Relaxed surfaces of Ti3C2N (P-3m1)

Miller indices refer to the conventional cell with roughly a = 3.0 Å, c = 7.4 Å. A slab's termination, or an adsorbate's site, needn't be the most stable one. Unless it was free, the lattice is the bulk crystal's, which may come from another functional.

A (01-12) slab (10 C, 5 N and 15 Ti atoms), relaxed in r2SCAN:
30
Lattice="3.0358 0 0 0 9.1197 0 0 0 23.3251" pbc="T T F"
C 1.518 4.577 7.315
C 1.518 1.488 7.364
Ti 0 3.048 7.445
N 1.518 7.614 7.398
Ti 0 0.008 7.518
Ti 0 6.083 7.463
N 0 0.001 9.487
C 0 3.024 9.506
Ti 1.518 4.558 9.545
C 0 6.097 9.484
Ti 1.518 1.56 9.558
Ti 1.518 7.565 9.56
N 1.518 1.516 11.663
Ti 0 3.058 11.663
C 1.518 4.535 11.668
Ti 0 6.076 11.663
C 1.518 7.616 11.657
Ti 0 9.094 11.662
C 0 0.008 13.819
Ti 1.518 1.471 13.767
N 0 3.031 13.838
Ti 1.518 4.586 13.765
C 0 6.054 13.842
Ti 1.518 7.593 13.78
Ti 0 3.023 15.807
N 1.518 4.538 15.927
Ti 0 6.068 15.863
Ti 0 9.103 15.88
C 1.518 1.544 15.962
C 1.518 7.575 16.01
